Relaxed surfaces of CaSc2Te4 (Pnma)

Miller indices refer to the conventional cell with roughly a = 13.1 Å, b = 4.2 Å, c = 15.3 Å. A slab's termination, or an adsorbate's site, needn't be the most stable one. Unless it was free, the lattice is the bulk crystal's, which may come from another functional.

A (100) slab with CO added as an adsorbate (CCa8OSc16Te32), relaxed in r2SCAN with the first 42 atoms held:
58
Lattice="8.3715 0 0 0 15.176 0 0 0 28.1246" pbc="T T F"
Te 3.139 2.575 6.889
Te 7.325 2.575 6.889
Ca 1.046 4.825 7.176
Ca 5.232 4.825 7.176
Te 3.139 7.097 7.707
Te 7.325 7.097 7.707
Te 1.046 14.07 8.068
Te 5.232 14.07 8.068
Sc 1.046 8.956 8.62
Sc 5.232 8.956 8.62
Sc 1.046 1.606 8.761
Sc 5.232 1.606 8.761
Te 3.139 10.808 8.909
Te 7.325 10.808 8.909
Sc 3.139 13.551 9.964
Sc 7.325 13.551 9.964
Te 1.046 4.316 10.183
Te 5.232 4.316 10.183
Te 3.139 1.137 10.775
Te 7.325 1.137 10.775
Sc 3.139 6.136 10.834
Sc 7.325 6.136 10.834
Te 1.046 8.125 11.282
Te 5.232 8.125 11.282
Te 1.046 12.707 12.042
Te 5.232 12.707 12.042
Ca 3.139 10.29 12.625
Ca 7.325 10.29 12.625
Ca 1.046 2.702 13
Ca 5.232 2.702 13
Te 3.139 5.119 13.583
Te 7.325 5.119 13.583
Te 3.139 0.537 14.342
Te 7.325 0.537 14.342
Sc 1.046 13.724 14.79
Sc 5.232 13.724 14.79
Te 1.046 8.725 14.85
Te 5.232 8.725 14.85
Te 3.139 11.904 15.442
Te 7.325 11.904 15.442
Sc 1.046 5.963 15.661
Sc 5.232 5.963 15.661
Te 1.07 3.222 16.7
Te 5.209 3.224 16.707
Sc 3.14 9.196 16.86
Sc 7.325 9.191 16.863
Sc 3.14 1.348 17.002
Sc 7.322 1.381 17.052
Te 3.139 6.486 17.557
Te 7.325 6.474 17.561
Te 1.053 14.676 17.914
Te 5.225 14.676 17.916
Ca 3.139 12.407 18.447
Ca 7.325 12.409 18.443
Te 1.045 10.162 18.735
Te 5.233 10.162 18.734
C 7.349 2.346 19.208
O 7.367 2.883 20.202

A (100) slab with CO added as an adsorbate (CCa8OSc16Te32), relaxed in r2SCAN with the first 42 atoms held:
58
Lattice="8.3715 0 0 0 15.176 0 0 0 28.1246" pbc="T T F"
Te 3.139 2.575 6.889
Te 7.325 2.575 6.889
Ca 1.046 4.825 7.176
Ca 5.232 4.825 7.176
Te 3.139 7.097 7.707
Te 7.325 7.097 7.707
Te 1.046 14.07 8.068
Te 5.232 14.07 8.068
Sc 1.046 8.956 8.62
Sc 5.232 8.956 8.62
Sc 1.046 1.606 8.761
Sc 5.232 1.606 8.761
Te 3.139 10.808 8.909
Te 7.325 10.808 8.909
Sc 3.139 13.551 9.964
Sc 7.325 13.551 9.964
Te 1.046 4.316 10.183
Te 5.232 4.316 10.183
Te 3.139 1.137 10.775
Te 7.325 1.137 10.775
Sc 3.139 6.136 10.834
Sc 7.325 6.136 10.834
Te 1.046 8.125 11.282
Te 5.232 8.125 11.282
Te 1.046 12.707 12.042
Te 5.232 12.707 12.042
Ca 3.139 10.29 12.625
Ca 7.325 10.29 12.625
Ca 1.046 2.702 13
Ca 5.232 2.702 13
Te 3.139 5.119 13.583
Te 7.325 5.119 13.583
Te 3.139 0.537 14.342
Te 7.325 0.537 14.342
Sc 1.046 13.724 14.79
Sc 5.232 13.724 14.79
Te 1.046 8.725 14.85
Te 5.232 8.725 14.85
Te 3.139 11.904 15.442
Te 7.325 11.904 15.442
Sc 1.046 5.963 15.661
Sc 5.232 5.963 15.661
Te 1.045 3.223 16.717
Te 5.234 3.223 16.717
Sc 3.139 9.188 16.853
Sc 7.325 9.205 16.87
Sc 3.139 1.373 16.999
Sc 7.325 1.37 17
Te 3.139 6.48 17.557
Te 7.325 6.489 17.555
Te 1.05 14.688 17.91
Te 5.228 14.688 17.91
Ca 3.139 12.418 18.44
Ca 7.325 12.433 18.48
Te 1.054 10.157 18.735
Te 5.224 10.156 18.735
C 7.312 11.866 21.076
O 7.305 11.464 22.128

A (100) slab with CO added as an adsorbate (CCa8OSc16Te32), relaxed in r2SCAN with the first 42 atoms held:
58
Lattice="8.3715 0 0 0 15.176 0 0 0 28.1246" pbc="T T F"
Te 3.139 2.575 6.889
Te 7.325 2.575 6.889
Ca 1.046 4.825 7.176
Ca 5.232 4.825 7.176
Te 3.139 7.097 7.707
Te 7.325 7.097 7.707
Te 1.046 14.07 8.068
Te 5.232 14.07 8.068
Sc 1.046 8.956 8.62
Sc 5.232 8.956 8.62
Sc 1.046 1.606 8.761
Sc 5.232 1.606 8.761
Te 3.139 10.808 8.909
Te 7.325 10.808 8.909
Sc 3.139 13.551 9.964
Sc 7.325 13.551 9.964
Te 1.046 4.316 10.183
Te 5.232 4.316 10.183
Te 3.139 1.137 10.775
Te 7.325 1.137 10.775
Sc 3.139 6.136 10.834
Sc 7.325 6.136 10.834
Te 1.046 8.125 11.282
Te 5.232 8.125 11.282
Te 1.046 12.707 12.042
Te 5.232 12.707 12.042
Ca 3.139 10.29 12.625
Ca 7.325 10.29 12.625
Ca 1.046 2.702 13
Ca 5.232 2.702 13
Te 3.139 5.119 13.583
Te 7.325 5.119 13.583
Te 3.139 0.537 14.342
Te 7.325 0.537 14.342
Sc 1.046 13.724 14.79
Sc 5.232 13.724 14.79
Te 1.046 8.725 14.85
Te 5.232 8.725 14.85
Te 3.139 11.904 15.442
Te 7.325 11.904 15.442
Sc 1.046 5.963 15.661
Sc 5.232 5.963 15.661
Te 1.026 3.213 16.658
Te 5.254 3.212 16.651
Sc 3.14 9.185 16.867
Sc 7.325 9.194 16.86
Sc 3.139 1.398 17.044
Sc 7.326 1.352 16.994
Te 3.14 6.469 17.56
Te 7.325 6.481 17.557
Te 1.043 14.672 17.904
Te 5.236 14.672 17.904
Ca 3.14 12.404 18.44
Ca 7.325 12.408 18.443
Te 1.046 10.16 18.734
Te 5.233 10.16 18.735
O 3.147 2.222 19.482
C 3.16 2.736 20.489

A (100) slab with CO added as an adsorbate (CCa8OSc16Te32), relaxed in r2SCAN with the first 42 atoms held:
58
Lattice="8.3715 0 0 0 15.176 0 0 0 28.1246" pbc="T T F"
Te 3.139 2.575 6.889
Te 7.325 2.575 6.889
Ca 1.046 4.825 7.176
Ca 5.232 4.825 7.176
Te 3.139 7.097 7.707
Te 7.325 7.097 7.707
Te 1.046 14.07 8.068
Te 5.232 14.07 8.068
Sc 1.046 8.956 8.62
Sc 5.232 8.956 8.62
Sc 1.046 1.606 8.761
Sc 5.232 1.606 8.761
Te 3.139 10.808 8.909
Te 7.325 10.808 8.909
Sc 3.139 13.551 9.964
Sc 7.325 13.551 9.964
Te 1.046 4.316 10.183
Te 5.232 4.316 10.183
Te 3.139 1.137 10.775
Te 7.325 1.137 10.775
Sc 3.139 6.136 10.834
Sc 7.325 6.136 10.834
Te 1.046 8.125 11.282
Te 5.232 8.125 11.282
Te 1.046 12.707 12.042
Te 5.232 12.707 12.042
Ca 3.139 10.29 12.625
Ca 7.325 10.29 12.625
Ca 1.046 2.702 13
Ca 5.232 2.702 13
Te 3.139 5.119 13.583
Te 7.325 5.119 13.583
Te 3.139 0.537 14.342
Te 7.325 0.537 14.342
Sc 1.046 13.724 14.79
Sc 5.232 13.724 14.79
Te 1.046 8.725 14.85
Te 5.232 8.725 14.85
Te 3.139 11.904 15.442
Te 7.325 11.904 15.442
Sc 1.046 5.963 15.661
Sc 5.232 5.963 15.661
Te 1.046 3.221 16.716
Te 5.232 3.221 16.716
Sc 3.14 9.194 16.862
Sc 7.324 9.194 16.862
Sc 3.139 1.37 17.001
Sc 7.325 1.37 17.001
Te 3.139 6.482 17.556
Te 7.325 6.482 17.556
Te 1.046 14.683 17.909
Te 5.232 14.683 17.909
Ca 3.139 12.415 18.449
Ca 7.325 12.415 18.448
Te 1.046 10.165 18.73
Te 5.232 10.166 18.734
O 1.17 10.01 22.933
C 1.134 8.885 22.996
